Relaxed structures: Cmcm ScSi(010) on Cmcm ScGe(010)

1 cell of ScSi(010) on 1 of ScGe(010), with [001] along [001]; the film is strained by +2.6% and +0.6% in the plane and −0.3% along its normal. The learned potential PET-MAD placed the film on the substrate, for up to three pairs of terminations. DFT then relaxed up to 6 Å on each side of the interface, with the rest of the substrate held and the rest of the film rigid, and the same atoms of each slab alone.

The interface (6 Ge, 12 Sc and 6 Si atoms), relaxed in r2SCAN+rVV10:
24
Lattice="3.7582 0 0 0 4.0087 0 0 0 40.32" pbc="T T F"
Sc 2.809 0.005 6.544
Ge 0.929 2.009 6.778
Ge 2.811 2.005 8.677
Sc 0.932 0 9.15
Sc 2.819 2.004 11.42
Ge 0.94 0 11.892
Ge 2.819 0 13.697
Sc 0.94 2.004 14.169
Sc 2.826 4.006 16.443
Ge 0.947 2.002 16.906
Ge 2.829 1.999 18.715
Sc 0.95 4.004 19.208
Sc 2.836 1.998 21.444
Si 0.957 4.002 21.98
Si 2.837 4.002 23.588
Sc 0.958 1.997 24.158
Sc 2.839 4.001 26.337
Si 0.96 1.997 26.908
Si 2.839 1.997 28.495
Sc 0.96 4.001 29.065
Sc 2.833 1.996 31.227
Si 0.954 4.001 31.818
Si 2.831 4.004 33.392
Sc 0.951 2.001 33.832

The slab of Cmcm ScGe(010) alone (6 Ge and 6 Sc atoms), relaxed in r2SCAN+rVV10:
12
Lattice="3.7582 0 0 0 4.0087 0 0 0 25.6" pbc="T T F"
Sc 2.809 0.005 6.548
Ge 0.929 2.009 6.782
Ge 2.811 2.005 8.681
Sc 0.932 0 9.154
Sc 2.819 2.004 11.424
Ge 0.94 0 11.896
Ge 2.819 0 13.701
Sc 0.94 2.004 14.173
Sc 2.823 0 16.454
Ge 0.943 2.005 16.915
Ge 2.824 2.005 18.85
Sc 0.945 0 19.06

The strained slab of Cmcm ScSi(010) alone (6 Sc and 6 Si atoms), relaxed in r2SCAN+rVV10:
12
Lattice="3.7582 0 0 0 4.0087 0 0 0 25.6" pbc="T T F"
Sc 2.848 1.991 6.646
Si 0.968 3.995 7.025
Si 2.848 3.995 8.677
Sc 0.969 1.991 9.246
Sc 2.849 3.995 11.437
Si 0.97 1.991 12.007
Si 2.849 1.991 13.595
Sc 0.97 3.995 14.164
Sc 2.843 1.99 16.326
Si 0.964 3.995 16.917
Si 2.841 3.998 18.492
Sc 0.961 1.995 18.932
